Relaxed structures from a DFT study of MoCl5 adsorbed on bare CoSi2(111), ending in a Si-Co-Si trilayer

They can include metastable forms and reference structures, such as a clean host or a free molecule. Learned potentials proposed many of the starting structures, and made any amorphous part.

A slab (Cl5Co27MoSi54, net moment 2.6 μB), relaxed in r2SCAN+rVV10 with the first 27 atoms held:
87
Lattice="11.2586 0 0 -5.6293 9.7502 0 0 0 29" pbc="T T F"
Si 0 0 5
Si 3.753 0 5
Si 7.506 0 5
Si -1.876 3.25 5
Si 1.876 3.25 5
Si 5.629 3.25 5
Si -3.753 6.5 5
Si 0 6.5 5
Si 3.753 6.5 5
Co 0 2.167 5.766
Co 3.753 2.167 5.766
Co 7.506 2.167 5.766
Co -1.876 5.417 5.766
Co 1.876 5.417 5.766
Co 5.629 5.417 5.766
Co -3.753 8.667 5.766
Co 0 8.667 5.766
Co 3.753 8.667 5.766
Si 1.876 1.083 6.532
Si 5.629 1.083 6.532
Si 9.382 1.083 6.532
Si 0 4.333 6.532
Si 3.753 4.333 6.532
Si 7.506 4.333 6.532
Si -1.876 7.583 6.532
Si 1.876 7.583 6.532
Si 5.629 7.583 6.532
Si 3.742 2.177 8.028
Si 7.501 2.165 8.049
Si -1.85 5.443 8.047
Si 1.874 5.424 8.024
Si 5.625 5.423 8.03
Si -3.723 8.667 8.046
Si -0.003 8.663 8.034
Si 0.035 2.179 8.054
Si 3.756 8.649 8.055
Co 5.604 1.081 8.833
Co 9.397 1.081 8.835
Co 3.74 4.34 8.808
Co 7.515 4.346 8.823
Co 1.866 7.569 8.846
Co 5.647 7.579 8.835
Co 1.906 1.079 8.866
Co 0.025 4.352 8.858
Co -1.848 7.592 8.908
Si -1.867 3.263 9.54
Si 5.627 3.262 9.526
Si 7.508 0 9.555
Si 1.893 3.248 9.643
Si -3.742 6.506 9.636
Si 3.762 6.505 9.587
Si -5.615 9.742 9.586
Si 0.014 6.491 9.691
Si -1.876 9.747 9.689
Si 5.605 1.148 11.096
Si 0.047 4.352 11.147
Si 3.764 4.38 11.066
Si 7.522 4.355 11.116
Si 1.91 7.577 11.123
Si 5.655 7.57 11.126
Si 1.909 1.077 11.157
Si 9.386 1.066 11.16
Si -1.866 7.588 11.192
Co 7.485 0.038 11.848
Co -1.85 3.241 11.807
Co 5.641 3.296 11.794
Co 3.762 6.537 11.884
Co -5.627 9.747 11.875
Co 1.908 3.24 11.956
Co -3.722 6.503 11.96
Co 3.776 0.014 12.075
Co 0.043 6.472 12.079
Si 0.067 8.694 12.362
Si 0.014 2.162 12.518
Si 7.507 2.203 12.537
Si 3.813 2.299 12.538
Si -1.906 5.345 12.528
Si 2.001 5.359 12.565
Si 5.62 5.429 12.55
Si -3.816 8.649 12.554
Si 3.744 8.697 12.6
Cl 4.255 0.709 14.356
Cl 0.138 7.346 14.356
Mo 1.084 9.688 14.568
Cl 7.502 2.252 14.766
Cl 3.386 8.822 14.812
Cl 0.748 9.523 16.875

A slab (Cl5Co27MoSi54, net moment 2.6 μB), relaxed in r2SCAN+rVV10 with the first 27 atoms held:
87
Lattice="11.2586 0 0 -5.6293 9.7502 0 0 0 29" pbc="T T F"
Si 0 0 5
Si 3.753 0 5
Si 7.506 0 5
Si -1.876 3.25 5
Si 1.876 3.25 5
Si 5.629 3.25 5
Si -3.753 6.5 5
Si 0 6.5 5
Si 3.753 6.5 5
Co 0 2.167 5.766
Co 3.753 2.167 5.766
Co 7.506 2.167 5.766
Co -1.876 5.417 5.766
Co 1.876 5.417 5.766
Co 5.629 5.417 5.766
Co -3.753 8.667 5.766
Co 0 8.667 5.766
Co 3.753 8.667 5.766
Si 1.876 1.083 6.532
Si 5.629 1.083 6.532
Si 9.382 1.083 6.532
Si 0 4.333 6.532
Si 3.753 4.333 6.532
Si 7.506 4.333 6.532
Si -1.876 7.583 6.532
Si 1.876 7.583 6.532
Si 5.629 7.583 6.532
Si 7.502 2.157 8.025
Si -1.878 5.396 8.029
Si 1.865 5.436 8.045
Si 5.628 5.405 8.03
Si -3.745 8.657 8.049
Si 0.007 8.661 8.035
Si 3.72 8.67 8.047
Si -0.025 2.185 8.053
Si 3.77 2.171 8.055
Co 1.874 1.089 8.835
Co 5.651 1.073 8.845
Co 3.752 4.343 8.835
Co 7.509 4.312 8.808
Co -1.857 7.555 8.833
Co 5.617 7.578 8.824
Co 9.356 1.087 8.858
Co -0.006 4.352 8.866
Co 1.859 7.594 8.908
Si 7.501 6.484 9.525
Si 5.616 9.744 9.539
Si 5.624 3.247 9.587
Si -1.88 3.256 9.641
Si 1.881 3.259 9.589
Si 3.746 6.497 9.636
Si -1.874 9.745 9.556
Si 7.51 0.007 9.691
Si 0.006 6.492 9.689
Si 5.624 1.104 11.123
Si 9.348 1.101 11.146
Si 3.757 4.348 11.126
Si 7.464 4.306 11.066
Si -1.915 7.516 11.095
Si 5.609 7.575 11.117
Si 1.896 1.082 11.161
Si -0.004 4.35 11.156
Si 1.873 7.577 11.191
Co -0.001 0.018 11.806
Co 7.464 6.476 11.793
Co -1.894 9.701 11.848
Co 1.883 3.242 11.88
Co 5.597 3.228 11.885
Co -1.88 3.272 11.953
Co 3.739 6.515 11.959
Co 7.513 0.041 12.077
Co -0.02 6.502 12.074
Si -0.052 8.702 12.358
Si -0.002 2.175 12.519
Si -2.017 5.393 12.534
Si -3.781 8.64 12.534
Si 3.832 8.67 12.528
Si 3.736 2.134 12.604
Si 7.498 2.295 12.564
Si 1.925 5.362 12.557
Si 5.624 5.395 12.551
Cl -0.866 6.566 14.354
Cl 1.079 9.428 14.354
Mo -1.423 9.083 14.564
Cl 3.811 1.759 14.816
Cl -3.823 8.613 14.764
Cl -1.113 8.866 16.871

A slab (Cl5Co27MoSi54, net moment 2.6 μB), relaxed in r2SCAN+rVV10 with the first 27 atoms held:
87
Lattice="11.2586 0 0 -5.6293 9.7502 0 0 0 29" pbc="T T F"
Si 0 0 5
Si 3.753 0 5
Si 7.506 0 5
Si -1.876 3.25 5
Si 1.876 3.25 5
Si 5.629 3.25 5
Si -3.753 6.5 5
Si 0 6.5 5
Si 3.753 6.5 5
Co 0 2.167 5.766
Co 3.753 2.167 5.766
Co 7.506 2.167 5.766
Co -1.876 5.417 5.766
Co 1.876 5.417 5.766
Co 5.629 5.417 5.766
Co -3.753 8.667 5.766
Co 0 8.667 5.766
Co 3.753 8.667 5.766
Si 1.876 1.083 6.532
Si 5.629 1.083 6.532
Si 9.382 1.083 6.532
Si 0 4.333 6.532
Si 3.753 4.333 6.532
Si 7.506 4.333 6.532
Si -1.876 7.583 6.532
Si 1.876 7.583 6.532
Si 5.629 7.583 6.532
Si -0.003 2.174 8.042
Si 3.761 2.174 8.042
Si 7.508 2.179 8.04
Si -1.872 5.415 8.041
Si 5.629 5.415 8.041
Si -3.75 8.638 8.036
Si 0.011 8.657 8.04
Si 3.749 8.656 8.039
Si 1.879 5.425 8.059
Co 1.88 1.071 8.809
Co 5.645 1.083 8.845
Co 9.375 1.083 8.843
Co 7.509 4.349 8.842
Co -1.866 7.567 8.845
Co 5.629 7.567 8.846
Co 0.005 4.337 8.854
Co 3.755 4.337 8.854
Co 1.882 7.586 8.857
Si -5.627 9.746 9.492
Si -1.871 9.746 9.491
Si 1.881 3.241 9.592
Si 5.641 3.253 9.554
Si 9.378 3.251 9.551
Si -3.747 6.513 9.628
Si 0.018 6.494 9.619
Si 3.746 6.494 9.619
Si 1.882 9.743 9.63
Si 1.885 1.02 11.09
Si 5.675 1.095 11.136
Si 9.355 1.095 11.133
Si 7.513 4.391 11.126
Si 5.613 7.55 11.136
Si -1.843 7.55 11.136
Si 1.885 7.59 11.148
Si 0.046 4.318 11.17
Si 3.725 4.316 11.169
Co -1.833 9.735 11.736
Co 5.601 9.734 11.737
Co -1.877 3.286 11.809
Co 5.645 3.285 11.813
Co 1.884 3.156 11.902
Co 0.042 6.468 11.926
Co 3.725 6.466 11.925
Co -3.745 6.553 11.946
Co 7.514 0.009 11.951
Si -0.014 2.129 12.481
Si 3.779 2.128 12.484
Si 7.512 2.197 12.483
Si -1.882 5.453 12.534
Si 5.647 5.452 12.534
Si 0.004 8.647 12.514
Si 3.76 8.647 12.513
Si -3.745 8.74 12.526
Si 1.882 5.335 12.636
Cl -0.578 2.303 14.637
Cl 4.339 2.3 14.642
Mo 1.881 2.422 14.597
Cl -3.75 9.599 14.617
Cl 1.882 4.91 14.823
Cl 1.879 2.32 16.937

A slab (Cl5Co27MoSi54), relaxed in r2SCAN+rVV10 with the first 27 atoms held:
87
Lattice="11.2586 0 0 -5.6293 9.7502 0 0 0 29" pbc="T T F"
Si 0 0 5
Si 3.753 0 5
Si 7.506 0 5
Si -1.876 3.25 5
Si 1.876 3.25 5
Si 5.629 3.25 5
Si -3.753 6.5 5
Si 0 6.5 5
Si 3.753 6.5 5
Co 0 2.167 5.766
Co 3.753 2.167 5.766
Co 7.506 2.167 5.766
Co -1.876 5.417 5.766
Co 1.876 5.417 5.766
Co 5.629 5.417 5.766
Co -3.753 8.667 5.766
Co 0 8.667 5.766
Co 3.753 8.667 5.766
Si 1.876 1.083 6.532
Si 5.629 1.083 6.532
Si 9.382 1.083 6.532
Si 0 4.333 6.532
Si 3.753 4.333 6.532
Si 7.506 4.333 6.532
Si -1.876 7.583 6.532
Si 1.876 7.583 6.532
Si 5.629 7.583 6.532
Si -0.004 2.162 8.039
Si 3.76 2.156 8.047
Si 7.51 2.167 8.042
Si -1.876 5.424 8.027
Si 1.874 5.423 8.046
Si 5.643 5.422 8.042
Si -3.744 8.659 8.028
Si 0.003 8.665 8.034
Si 3.757 8.665 8.042
Co 9.387 1.081 8.823
Co 3.761 4.334 8.848
Co 7.521 4.343 8.841
Co -1.872 7.582 8.842
Co 5.648 7.586 8.843
Co 1.883 1.067 8.852
Co 5.63 1.073 8.862
Co -0.008 4.342 8.852
Co 1.871 7.582 8.863
Si 1.878 3.246 9.474
Si 3.759 0.012 9.628
Si 7.521 0.005 9.59
Si 5.647 3.246 9.557
Si 9.382 3.243 9.59
Si 0.015 6.493 9.628
Si 3.763 6.51 9.555
Si 7.494 6.488 9.633
Si 5.628 9.748 9.59
Si -1.908 7.564 11.006
Si 9.389 1.08 11.096
Si 7.519 4.361 11.123
Si 5.666 7.572 11.124
Si 1.916 1.035 11.156
Si 5.607 1.064 11.167
Si 3.782 4.343 11.163
Si -0.017 4.383 11.155
Si 1.853 7.565 11.168
Co 1.868 3.24 11.7
Co 5.656 3.244 11.821
Co 3.766 6.518 11.819
Co 7.517 0.001 11.884
Co -1.868 3.251 11.885
Co -5.619 9.749 11.885
Co -3.722 6.513 11.974
Co -0.055 6.532 11.968
Co -1.87 9.682 11.966
Si -0.008 2.159 12.455
Si 3.742 2.181 12.468
Si 7.539 2.159 12.493
Si 1.886 5.394 12.466
Si 5.646 5.422 12.473
Si 3.766 8.693 12.493
Si -1.908 5.236 12.778
Si -3.913 8.724 12.774
Si 0.172 8.767 12.789
Mo -1.85 7.588 13.431
Cl 3.718 2.172 14.545
Cl 1.865 5.381 14.543
Cl -1.892 5.448 14.972
Cl -3.726 8.632 14.968
Cl -0.031 8.645 14.987

A slab (Cl5Co27MoSi54), relaxed in r2SCAN+rVV10 with the first 27 atoms held:
87
Lattice="11.2586 0 0 -5.6293 9.7502 0 0 0 29" pbc="T T F"
Si 0 0 5
Si 3.753 0 5
Si 7.506 0 5
Si -1.876 3.25 5
Si 1.876 3.25 5
Si 5.629 3.25 5
Si -3.753 6.5 5
Si 0 6.5 5
Si 3.753 6.5 5
Co 0 2.167 5.766
Co 3.753 2.167 5.766
Co 7.506 2.167 5.766
Co -1.876 5.417 5.766
Co 1.876 5.417 5.766
Co 5.629 5.417 5.766
Co -3.753 8.667 5.766
Co 0 8.667 5.766
Co 3.753 8.667 5.766
Si 1.876 1.083 6.532
Si 5.629 1.083 6.532
Si 9.382 1.083 6.532
Si 0 4.333 6.532
Si 3.753 4.333 6.532
Si 7.506 4.333 6.532
Si -1.876 7.583 6.532
Si 1.876 7.583 6.532
Si 5.629 7.583 6.532
Si 0.001 2.204 8.039
Si 3.757 2.162 8.03
Si 7.496 2.189 8.037
Si -1.88 5.41 8.025
Si 1.87 5.409 8.041
Si 5.644 5.401 8.037
Si -3.725 8.651 8.036
Si -0.008 8.662 8.039
Si 3.74 8.668 8.04
Co 1.887 1.075 8.805
Co 5.62 1.08 8.838
Co 9.384 1.102 8.84
Co 3.757 4.318 8.814
Co 5.642 7.585 8.845
Co 7.515 4.339 8.851
Co -0.007 4.362 8.875
Co -1.86 7.565 8.884
Co 1.861 7.579 8.928
Si 0.013 0.012 9.444
Si 7.503 0.03 9.495
Si 3.768 6.471 9.485
Si 3.749 0.01 9.607
Si 1.875 3.246 9.559
Si 5.646 3.247 9.628
Si -1.877 3.268 9.649
Si 7.498 6.48 9.646
Si 0.007 6.476 9.71
Si 1.903 1.082 11.083
Si 5.553 1.108 11.123
Si 9.336 1.121 11.147
Si 3.789 4.267 11.087
Si 7.486 4.353 11.136
Si -1.841 7.531 11.067
Si -0.016 4.354 11.168
Si 5.644 7.538 11.153
Si 1.805 7.534 11.252
Co 11.229 0.006 11.687
Co 3.741 6.472 11.722
Co 1.821 9.748 11.749
Co 1.871 3.215 11.823
Co -1.912 9.731 11.914
Co 5.63 3.232 11.951
Co 9.368 3.264 11.966
Co 7.497 6.511 11.979
Co -0.051 6.485 12.181
Si 1.956 5.327 12.437
Si -0.007 2.157 12.461
Si 3.728 2.175 12.548
Si 7.494 2.159 12.533
Si 5.596 5.398 12.495
Si 3.732 8.671 12.454
Si -3.948 8.798 12.659
Si 0.055 8.821 12.72
Si -2.008 5.245 12.898
Mo -1.994 7.641 13.459
Cl 1.116 5.853 14.3
Cl 3.721 8.655 14.535
Cl -3.865 8.867 14.858
Cl -0.122 8.955 14.9
Cl -2.167 5.632 15.106

A slab (Cl5Co27MoSi54), relaxed in r2SCAN+rVV10 with the first 27 atoms held:
87
Lattice="11.2586 0 0 -5.6293 9.7502 0 0 0 29" pbc="T T F"
Si 0 0 5
Si 3.753 0 5
Si 7.506 0 5
Si -1.876 3.25 5
Si 1.876 3.25 5
Si 5.629 3.25 5
Si -3.753 6.5 5
Si 0 6.5 5
Si 3.753 6.5 5
Co 0 2.167 5.766
Co 3.753 2.167 5.766
Co 7.506 2.167 5.766
Co -1.876 5.417 5.766
Co 1.876 5.417 5.766
Co 5.629 5.417 5.766
Co -3.753 8.667 5.766
Co 0 8.667 5.766
Co 3.753 8.667 5.766
Si 1.876 1.083 6.532
Si 5.629 1.083 6.532
Si 9.382 1.083 6.532
Si 0 4.333 6.532
Si 3.753 4.333 6.532
Si 7.506 4.333 6.532
Si -1.876 7.583 6.532
Si 1.876 7.583 6.532
Si 5.629 7.583 6.532
Si 0.008 2.159 8.028
Si 3.756 2.165 8.034
Si 7.51 2.165 8.042
Si -1.88 5.412 8.04
Si 1.883 5.407 8.047
Si 5.633 5.417 8.043
Si -3.753 8.674 8.027
Si -0.003 8.673 8.046
Si 3.765 8.672 8.042
Co 1.881 1.082 8.842
Co 9.401 1.086 8.842
Co 7.511 4.331 8.823
Co 1.882 7.583 8.848
Co 5.644 7.593 8.841
Co 5.624 1.082 8.864
Co 0.007 4.317 8.853
Co 3.753 4.323 8.862
Co -1.884 7.593 8.852
Si 0.001 6.496 9.48
Si 7.516 0.009 9.556
Si 9.381 3.247 9.589
Si 1.882 3.261 9.627
Si 5.645 3.256 9.589
Si 3.769 6.497 9.557
Si 7.506 6.493 9.588
Si -1.861 9.743 9.629
Si 5.617 9.738 9.632
Si 1.847 1.063 11.005
Si 9.42 1.072 11.124
Si 7.513 4.331 11.095
Si 5.643 7.613 11.122
Si 5.608 1.066 11.169
Si 0.042 4.287 11.157
Si 3.732 4.316 11.167
Si -1.891 7.634 11.156
Si 1.906 7.594 11.163
Co -0.007 6.491 11.707
Co 7.52 0.019 11.82
Co 3.781 6.495 11.821
Co -1.865 3.249 11.884
Co 5.642 3.252 11.883
Co -3.744 6.502 11.883
Co 0.031 0.013 11.973
Co 3.7 0.034 11.968
Co 1.885 3.182 11.963
Si 7.521 2.194 12.493
Si -1.884 5.409 12.454
Si 1.869 5.431 12.47
Si 5.664 5.41 12.493
Si 0.011 8.646 12.47
Si 3.769 8.672 12.474
Si -0.158 2.225 12.772
Si 3.926 2.269 12.786
Si -3.784 8.488 12.777
Mo 1.904 1.089 13.429
Cl 1.84 5.42 14.546
Cl -0.011 8.63 14.546
Cl 0.024 2.135 14.966
Cl 3.722 2.145 14.983
Cl -3.766 8.698 14.971

A slab (Cl5Co27MoSi54, net moment 1.6 μB), relaxed in rev-vdW-DF2 with the first 27 atoms held:
87
Lattice="11.3464 0 0 -5.6732 9.8263 0 0 0 29.2262" pbc="T T F"
Si 0 0 5.039
Si 3.782 0 5.039
Si 7.564 0 5.039
Si -1.891 3.275 5.039
Si 1.891 3.275 5.039
Si 5.673 3.275 5.039
Si -3.782 6.551 5.039
Si 0 6.551 5.039
Si 3.782 6.551 5.039
Co 0 2.184 5.811
Co 3.782 2.184 5.811
Co 7.565 2.184 5.811
Co -1.891 5.459 5.811
Co 1.891 5.459 5.811
Co 5.673 5.459 5.811
Co -3.782 8.735 5.811
Co 0 8.735 5.811
Co 3.782 8.735 5.811
Si 1.891 1.091 6.583
Si 5.673 1.091 6.583
Si 9.455 1.091 6.583
Si 0 4.367 6.583
Si 3.782 4.367 6.583
Si 7.564 4.367 6.583
Si -1.891 7.642 6.583
Si 1.891 7.642 6.583
Si 5.673 7.642 6.583
Si 0.032 2.198 8.116
Si 3.773 2.188 8.088
Si 7.555 2.192 8.113
Si 1.891 5.447 8.088
Si -1.868 5.482 8.11
Si 5.673 5.456 8.091
Si -3.748 8.738 8.11
Si -0.008 8.728 8.103
Si 3.788 8.716 8.114
Co 1.918 1.094 8.931
Co 5.646 1.09 8.914
Co 9.466 1.093 8.902
Co 0.02 4.38 8.931
Co 3.776 4.362 8.875
Co 7.575 4.382 8.898
Co 1.879 7.615 8.914
Co 5.696 7.638 8.899
Co -1.864 7.652 8.987
Si 5.677 3.288 9.646
Si 3.797 6.543 9.647
Si 1.889 9.821 9.588
Si -1.885 3.289 9.663
Si 1.905 3.277 9.732
Si -3.77 6.552 9.725
Si -5.655 9.819 9.663
Si 3.775 0.002 9.783
Si 0.004 6.534 9.782
Si 3.808 4.377 11.149
Si 1.919 1.092 11.241
Si 5.656 1.129 11.211
Si 9.479 1.097 11.241
Si 0.021 4.378 11.24
Si 7.572 4.389 11.205
Si 1.92 7.602 11.212
Si 5.704 7.627 11.207
Si -1.876 7.643 11.298
Co 7.593 0.013 11.891
Co 5.695 3.288 11.945
Co 3.807 6.558 11.946
Co 0.005 0.002 11.964
Co -1.882 3.269 11.964
Co 1.897 3.271 12.067
Co -3.755 6.56 12.067
Co 3.774 0.036 12.185
Co 0.034 6.516 12.185
Si 0.072 8.773 12.48
Si -0.008 2.175 12.676
Si 7.574 2.186 12.683
Si 3.816 2.331 12.689
Si -1.94 5.392 12.691
Si 2.035 5.408 12.684
Si 5.672 5.457 12.686
Si -3.86 8.718 12.691
Si 3.791 8.738 12.681
Cl 4.36 0.276 14.513
Cl 0.506 6.933 14.512
Mo 1.124 9.395 14.622
Cl 7.437 1.934 14.912
Cl 3.49 8.753 14.908
Cl 0.747 9.171 16.917

A slab (Cl5Co27MoSi54, net moment 2 μB), relaxed in vdW-DF2 with the first 27 atoms held:
87
Lattice="11.6053 0 0 -5.8027 10.0505 0 0 0 29.8932" pbc="T T F"
Si 0 0 5.154
Si 3.869 0 5.154
Si 7.737 0 5.154
Si -1.934 3.35 5.154
Si 1.934 3.35 5.154
Si 5.802 3.35 5.154
Si -3.869 6.7 5.154
Si 0 6.7 5.154
Si 3.869 6.7 5.154
Co 0 2.234 5.944
Co 3.869 2.234 5.944
Co 7.737 2.234 5.944
Co -1.934 5.584 5.944
Co 1.934 5.584 5.944
Co 5.802 5.584 5.944
Co -3.869 8.934 5.944
Co 0 8.934 5.944
Co 3.869 8.934 5.944
Si 1.934 1.116 6.733
Si 5.802 1.116 6.733
Si 9.671 1.116 6.733
Si 0 4.466 6.733
Si 3.869 4.466 6.733
Si 7.737 4.466 6.733
Si -1.934 7.817 6.733
Si 1.934 7.817 6.733
Si 5.802 7.817 6.733
Si 0.037 2.248 8.297
Si 3.86 2.238 8.267
Si 7.729 2.244 8.297
Si -1.906 5.611 8.29
Si 1.937 5.569 8.268
Si 5.803 5.58 8.271
Si -3.828 8.938 8.29
Si -0.002 8.93 8.283
Si 3.878 8.916 8.298
Co 1.964 1.117 9.137
Co 5.774 1.117 9.128
Co 9.684 1.119 9.115
Co 0.02 4.481 9.135
Co 3.865 4.461 9.078
Co 7.75 4.485 9.101
Co 1.924 7.786 9.127
Co 5.829 7.813 9.103
Co -1.898 7.832 9.211
Si 1.931 10.044 9.775
Si -1.926 3.364 9.905
Si 5.81 3.364 9.872
Si 3.888 6.693 9.87
Si -5.782 10.044 9.904
Si 3.861 0.007 10.034
Si 1.948 3.351 9.961
Si -3.853 6.704 9.954
Si 0.009 6.678 10.03
Si 3.893 4.473 11.408
Si 1.968 1.115 11.502
Si 9.722 1.135 11.519
Si 5.776 1.15 11.493
Si 0.024 4.479 11.5
Si 7.757 4.509 11.464
Si 1.958 7.764 11.493
Si 5.857 7.799 11.466
Si -1.891 7.833 11.584
Co 7.776 0.016 12.113
Co 5.834 3.373 12.217
Co 3.91 6.706 12.215
Co 0.02 0.003 12.261
Co 1.933 3.341 12.34
Co -1.917 3.354 12.263
Co -3.82 6.721 12.349
Co 3.859 0.05 12.48
Co 0.045 6.654 12.47
Si 0.099 8.986 12.8
Si 7.756 2.248 12.95
Si 3.893 8.938 12.948
Si -0.016 2.221 13.013
Si 3.904 2.408 13.001
Si -1.999 5.508 13.026
Si 2.1 5.522 12.993
Si 5.819 5.591 13
Si -3.962 8.907 13.028
Cl 4.295 0.165 15.018
Cl 0.37 6.981 15.013
Mo 0.99 9.504 15.134
Cl 7.501 1.897 15.248
Cl 3.464 8.897 15.244
Cl 0.653 9.299 17.475

A slab (Cl5Co27MoSi54), relaxed in rev-vdW-DF2 with the first 27 atoms held:
87
Lattice="11.3464 0 0 -5.6732 9.8263 0 0 0 29.2262" pbc="T T F"
Si 0 0 5.039
Si 3.782 0 5.039
Si 7.564 0 5.039
Si -1.891 3.275 5.039
Si 1.891 3.275 5.039
Si 5.673 3.275 5.039
Si -3.782 6.551 5.039
Si 0 6.551 5.039
Si 3.782 6.551 5.039
Co 0 2.184 5.811
Co 3.782 2.184 5.811
Co 7.565 2.184 5.811
Co -1.891 5.459 5.811
Co 1.891 5.459 5.811
Co 5.673 5.459 5.811
Co -3.782 8.735 5.811
Co 0 8.735 5.811
Co 3.782 8.735 5.811
Si 1.891 1.091 6.583
Si 5.673 1.091 6.583
Si 9.455 1.091 6.583
Si 0 4.367 6.583
Si 3.782 4.367 6.583
Si 7.564 4.367 6.583
Si -1.891 7.642 6.583
Si 1.891 7.642 6.583
Si 5.673 7.642 6.583
Si -0.002 2.222 8.104
Si 3.786 2.179 8.092
Si 7.555 2.206 8.099
Si 1.885 5.45 8.105
Si 5.691 5.443 8.099
Si -1.895 5.453 8.089
Si -3.752 8.72 8.1
Si -0.007 8.733 8.104
Si 3.769 8.741 8.108
Co 1.9 1.086 8.872
Co 5.666 1.093 8.906
Co 9.455 1.117 8.919
Co 3.789 4.349 8.883
Co -0.009 4.395 8.947
Co 7.576 4.37 8.921
Co 5.689 7.644 8.907
Co -1.872 7.625 8.957
Co 1.876 7.637 8.992
Si 0.012 0.01 9.528
Si 7.56 0.026 9.59
Si 1.889 3.274 9.642
Si 3.798 6.525 9.556
Si 3.779 0.013 9.683
Si -1.891 3.299 9.743
Si 5.693 3.275 9.711
Si 7.557 6.532 9.725
Si 0.01 6.529 9.794
Si 1.918 1.103 11.171
Si 5.598 1.127 11.21
Si 9.406 1.144 11.245
Si 3.825 4.304 11.174
Si 7.541 4.394 11.227
Si -1.861 7.596 11.163
Si 5.689 7.605 11.231
Si -0.013 4.399 11.261
Si 1.817 7.605 11.333
Co 11.316 0.017 11.789
Co 3.769 6.534 11.81
Co 7.506 0.008 11.863
Co 1.887 3.252 11.924
Co -1.926 9.825 12
Co -1.904 3.31 12.082
Co 5.677 3.264 12.056
Co 7.547 6.565 12.071
Co -0.05 6.546 12.265
Si -0.006 2.185 12.607
Si 1.977 5.381 12.552
Si 5.633 5.452 12.634
Si 3.762 8.746 12.571
Si 3.757 2.203 12.684
Si 7.556 2.187 12.685
Si -3.974 8.869 12.764
Si 0.05 8.898 12.839
Si -2.026 5.311 13.029
Mo -2.004 7.717 13.577
Cl 1.14 5.908 14.435
Cl 3.758 8.721 14.668
Cl -3.877 8.943 14.984
Cl -0.162 9.012 15.044
Cl -2.17 5.747 15.262

A slab (Cl5Co27MoSi54), relaxed in vdW-DF2 with the first 27 atoms held:
87
Lattice="11.6053 0 0 -5.8027 10.0505 0 0 0 29.8932" pbc="T T F"
Si 0 0 5.154
Si 3.869 0 5.154
Si 7.737 0 5.154
Si -1.934 3.35 5.154
Si 1.934 3.35 5.154
Si 5.802 3.35 5.154
Si -3.869 6.7 5.154
Si 0 6.7 5.154
Si 3.869 6.7 5.154
Co 0 2.234 5.944
Co 3.869 2.234 5.944
Co 7.737 2.234 5.944
Co -1.934 5.584 5.944
Co 1.934 5.584 5.944
Co 5.802 5.584 5.944
Co -3.869 8.934 5.944
Co 0 8.934 5.944
Co 3.869 8.934 5.944
Si 1.934 1.116 6.733
Si 5.802 1.116 6.733
Si 9.671 1.116 6.733
Si 0 4.466 6.733
Si 3.869 4.466 6.733
Si 7.737 4.466 6.733
Si -1.934 7.817 6.733
Si 1.934 7.817 6.733
Si 5.802 7.817 6.733
Si 0.02 2.245 8.284
Si 3.873 2.233 8.274
Si 7.729 2.251 8.28
Si -1.939 5.566 8.27
Si 1.938 5.568 8.304
Si 5.82 5.566 8.284
Si -3.844 8.921 8.276
Si -0.007 8.934 8.287
Si 3.881 8.937 8.295
Co 1.958 1.102 9.089
Co 5.792 1.121 9.111
Co 9.683 1.145 9.113
Co 3.887 4.446 9.111
Co -0.007 4.466 9.131
Co 7.747 4.461 9.13
Co -1.927 7.798 9.124
Co 5.833 7.817 9.144
Co 1.933 7.822 9.181
Si 0.013 0.017 9.759
Si 7.744 0.037 9.76
Si 3.889 6.673 9.781
Si 3.877 0.007 9.914
Si 1.941 3.344 9.852
Si 5.822 3.345 9.956
Si -1.936 3.363 9.977
Si 0.013 6.671 9.955
Si 7.735 6.664 9.97
Si -1.968 7.789 11.363
Si 2.009 1.108 11.453
Si 5.75 1.145 11.474
Si 9.679 1.142 11.505
Si 3.897 4.405 11.502
Si 0 4.466 11.514
Si 7.719 4.46 11.489
Si 5.86 7.727 11.542
Si 1.88 7.734 11.618
Co 3.873 6.679 12.081
Co -5.765 10.021 12.076
Co 1.916 10.031 12.08
Co 1.927 3.311 12.176
Co 5.815 3.319 12.342
Co -0.051 6.667 12.348
Co -1.928 10.024 12.283
Co 9.67 3.349 12.377
Co 7.756 6.663 12.373
Si 0.006 2.201 12.924
Si 1.964 5.523 12.933
Si 3.88 8.938 12.856
Si 3.854 2.228 13
Si 7.743 2.203 12.974
Si 5.793 5.551 12.983
Si -3.985 9.018 13.108
Si 0.126 9.046 13.107
Si -1.969 5.377 13.367
Mo -1.912 7.808 13.848
Cl 3.904 8.951 14.982
Cl 2.045 5.574 15.057
Cl -3.881 9.092 15.356
Cl 0.045 9.071 15.354
Cl -1.931 5.85 15.642
